Relaxed point defects in SrSiO3 (C2/c)

Each is one defect in a periodic cell, named by the atoms that it adds and removes. Nearby atoms may have rearranged, and its site needn't be the most stable one. Unless it was free, the lattice is the bulk crystal's, which may come from another functional.

One interstitial H atom (HO54Si18Sr18, charge +1), loosely relaxed in r2SCAN:
91
Lattice="-4.0086 0 10.1278 12.3456 0 -0.0034 6.1728 10.7283 -0.0017" pbc="T T T"
Sr 7.237 1.873 0.031
Sr 5.07 5.316 0.02
Sr 9.262 5.375 0.005
Sr 11.256 8.87 0.026
Sr 7.224 9.02 0.007
Sr 15.396 8.955 0.029
O 13.37 3.009 0.836
O 5.086 3.135 1.137
O 7.305 6.484 1.07
O 11.406 6.641 1.14
O 13.449 10.098 1.078
O 17.482 10.295 1.143
O 9.208 2.885 1.176
O 15.275 6.468 1.174
O 9.079 10.09 1.194
Si 12.876 3.287 2.311
O 6.421 1.379 2.533
Si 5.113 2.408 2.548
O 5.144 6.218 2.541
Si 6.692 6.852 2.496
O 6.473 8.508 2.511
O 16.168 8.514 2.534
Si 5.151 9.526 2.538
O 11.286 9.83 2.543
Si 12.838 10.451 2.507
O 3.737 1.417 2.561
O 11.405 2.624 2.62
Si 9.835 3.262 2.591
O 10.074 4.913 2.573
O 12.721 4.885 2.639
Si 11.393 5.934 2.563
Si 3.598 6.857 2.572
Si 9.743 10.454 2.591
H 2.31 2.193 2.957
O 1.559 2.654 3.439
O 7.354 6.487 3.9
O 13.501 10.076 3.907
O 9.203 2.89 4.003
O 5.123 3.12 3.971
O 2.994 6.521 4.013
O 11.4 6.706 3.953
O 9.167 10.127 4.042
O 5.173 10.237 3.964
Sr -1.021 1.646 5.094
Sr 7.235 1.803 5.059
Sr 5.223 5.332 5.065
Sr 9.242 5.442 5.053
Sr 13.394 5.521 5.147
Sr 7.236 8.932 5.061
Sr 11.391 8.901 5.065
Sr 15.416 9.011 5.068
Sr 3.207 1.848 5.27
O 11.511 4.181 6.069
O 5.299 7.827 6.143
O 9.285 0.476 6.175
O 5.305 0.696 6.183
O 0.972 0.763 6.25
O 3.06 4.079 6.197
O 7.129 4.25 6.187
O 9.295 7.622 6.179
O 13.284 7.851 6.266
Si 10.889 3.868 7.51
O 9.346 4.517 7.535
Si 1.602 0.319 7.648
Si 4.701 0.288 7.605
Si 9.304 1.209 7.591
O -1.705 2.213 7.564
O 7.99 2.235 7.604
Si 7.787 3.897 7.597
Si 3.133 4.805 7.617
O 4.463 5.81 7.579
Si 4.697 7.467 7.576
O 3.156 8.122 7.617
Si 9.308 8.375 7.581
O 7.986 9.396 7.58
O 10.647 9.372 7.565
O 3.16 0.941 7.657
O 1.821 5.839 7.66
Si 1.61 7.498 7.677
O -0.789 4.254 8.907
O -3.008 0.47 9.001
O 5.348 0.639 9.011
O 3.178 4.048 9.017
O 7.177 4.289 9.014
O 9.32 7.663 9.004
O 5.364 7.818 8.982
O 0.991 0.648 9.084
O 1.002 7.859 9.103
Sr 9.41 5.478 10.027
Sr 7.225 1.707 10.084
Sr -0.928 1.795 10.051

One interstitial H atom (HO108Si36Sr36, charge -1), relaxed in r2SCAN:
181
Lattice="0 -14.3044 0 10.1814 -3.5761 -10.1294 8.337 -7.1522 10.1244" pbc="T T T"
O 9.143 -11.188 -9.01
O 9.139 -4.048 -9.006
O 9.167 -15.238 -7.603
Si 7.625 -14.601 -7.563
Si 10.711 -14.593 -7.642
O 7.847 -12.944 -7.583
O 10.492 -12.935 -7.619
Si 9.169 -11.923 -7.599
O 9.163 -8.096 -7.603
Si 7.622 -7.457 -7.559
Si 10.719 -7.467 -7.637
O 7.838 -5.8 -7.577
O 10.483 -5.812 -7.616
Si 9.167 -4.787 -7.597
O 11.365 -14.954 -6.236
O 9.19 -11.189 -6.187
O 11.356 -7.864 -6.231
O 9.191 -4.045 -6.189
O 7.019 -14.956 -6.13
O 13.206 -11.384 -6.129
O 7.018 -7.813 -6.125
O 13.195 -18.376 -5.982
Sr 11.305 -19.662 -5.096
Sr 9.262 -16.16 -5.076
Sr 5.099 -16.093 -5.056
Sr 13.3 -16.053 -5.141
Sr 7.111 -12.454 -5.054
Sr 11.274 -12.53 -5.071
Sr 9.259 -9.003 -5.08
Sr 5.088 -8.946 -5.057
Sr 13.288 -8.864 -5.079
Sr 7.114 -5.297 -5.051
O 13.323 -13.832 -3.952
O 9.33 -13.645 -4.008
O 9.329 -6.495 -4.004
O 13.324 -21.003 -3.943
O 7.147 -17.413 -3.942
O 11.101 -17.204 -3.874
O 4.977 -13.636 -3.899
O 7.151 -10.266 -3.943
O 11.14 -10.059 -3.9
O 4.971 -6.487 -3.888
O 14.673 -19.239 -2.554
Si 14.897 -17.581 -2.573
O 8.499 -15.656 -2.554
Si 8.726 -14.002 -2.574
O 14.674 -12.09 -2.55
Si 14.898 -10.435 -2.583
O 8.504 -8.513 -2.554
Si 8.727 -6.855 -2.572
Si 13.35 -20.254 -2.54
O 12.027 -19.237 -2.519
Si 11.804 -17.578 -2.499
O 13.351 -16.946 -2.544
Si 7.177 -16.677 -2.53
O 5.856 -15.659 -2.511
Si 5.637 -14.001 -2.493
O 7.183 -13.363 -2.54
Si 13.349 -13.107 -2.539
O 12.026 -12.085 -2.514
Si 11.808 -10.429 -2.502
O 13.353 -9.793 -2.544
Si 7.181 -9.531 -2.531
O 5.857 -8.516 -2.511
Si 5.632 -6.861 -2.486
O 7.179 -6.222 -2.53
O 15.541 -17.216 -1.158
O 9.395 -13.633 -1.176
O 15.557 -10.056 -1.18
O 3.208 -10.021 -1.173
O 9.39 -6.488 -1.17
O 3.223 -2.92 -1.162
O 13.371 -20.99 -1.126
O 17.368 -20.798 -1.069
O 7.217 -17.421 -1.125
O 11.217 -17.231 -1.052
O 13.37 -13.842 -1.126
O 17.363 -13.66 -1.07
O 5.041 -13.634 -1.066
O 7.211 -10.27 -1.122
O 11.207 -10.068 -1.068
O 5.029 -6.502 -1.056
Sr 17.454 -23.32 -0.002
Sr 11.277 -19.732 0.001
Sr 15.436 -19.666 -0.014
Sr 17.444 -16.158 0
Sr 9.259 -16.096 -0.003
Sr 13.419 -16.034 -0.02
Sr 11.273 -12.584 0.003
Sr 7.23 -12.455 0.02
Sr 15.437 -12.517 -0.009
Sr 5.101 -9.046 0.03
Sr 9.262 -8.951 -0.003
Sr 1.087 -8.876 -0.013
Sr 13.427 -8.878 -0.021
Sr 3.1 -5.354 0.016
Sr 7.244 -5.301 -0.006
Sr 1.114 -1.713 0.016
Sr 5.08 -16.147 0.053
Sr 3.097 -12.561 0.099
O 1.121 -11.36 1.048
O 13.5 -18.546 1.062
O 7.346 -14.958 1.054
O 2.937 -14.827 1.064
O 11.325 -14.771 1.121
O 13.501 -11.383 1.056
O 5.147 -11.225 1.135
O 7.33 -7.835 1.059
O 11.328 -7.618 1.118
O 1.126 -4.26 1.056
O 5.201 -4.071 1.107
O 15.298 -22.123 1.161
O 9.147 -18.566 1.167
O 15.293 -14.977 1.165
O 9.152 -11.397 1.164
O 2.966 -7.826 1.174
O 11.352 -18.828 2.532
Si 12.895 -18.186 2.493
O 10.03 -16.534 2.547
O 12.674 -16.531 2.511
Si 11.35 -15.513 2.529
O 5.212 -15.275 2.532
Si 6.722 -14.61 2.491
O 6.534 -12.952 2.512
Si 5.133 -12.019 2.535
O 11.354 -11.668 2.529
Si 12.898 -11.029 2.49
O 10.031 -9.372 2.548
O 12.676 -9.373 2.511
Si 11.353 -8.355 2.53
O 5.176 -8.099 2.532
Si 6.726 -7.471 2.491
O 3.865 -5.795 2.547
O 6.517 -5.818 2.51
Si 5.199 -4.783 2.531
Si 9.806 -18.189 2.568
H 3.254 -16.526 2.62
Si 3.524 -14.961 2.591
O 3.875 -13.055 2.558
Si 9.808 -11.028 2.569
Si 3.636 -7.451 2.57
O 13.558 -18.555 3.895
O 7.411 -14.974 3.889
O 11.377 -14.776 3.94
O 13.558 -11.402 3.892
O 5.204 -11.224 3.931
O 7.39 -7.85 3.889
O 11.378 -7.618 3.941
O 9.202 -18.546 4.001
O 9.214 -11.381 4.006
O 5.251 -4.08 3.958
Sr 5.23 -16.157 5.017
Sr 7.251 -12.522 5.03
Sr 5.24 -9.049 5.036
Sr 11.415 -19.733 5.065
Sr 9.256 -16.028 5.071
Sr 11.416 -12.59 5.055
Sr 9.267 -8.878 5.078
Sr 7.251 -5.367 5.058
O 11.491 -17.236 6.126
O 5.363 -13.648 6.149
O 11.497 -10.074 6.129
O 5.323 -6.509 6.115
O 9.324 -20.985 6.18
O 7.13 -17.196 6.226
O 9.333 -13.843 6.181
O 7.146 -10.052 6.23
Si 9.335 -20.252 7.596
O 8.011 -19.231 7.598
O 10.659 -19.237 7.588
Si 7.79 -17.575 7.625
Si 10.885 -17.584 7.564
O 9.338 -16.942 7.59
Si 9.346 -13.106 7.591
O 8.024 -12.087 7.609
O 10.672 -12.09 7.576
Si 7.801 -10.432 7.632
Si 10.893 -10.434 7.562
O 9.349 -9.795 7.601
O 9.316 -21.002 8.995
O 9.366 -13.842 9.003
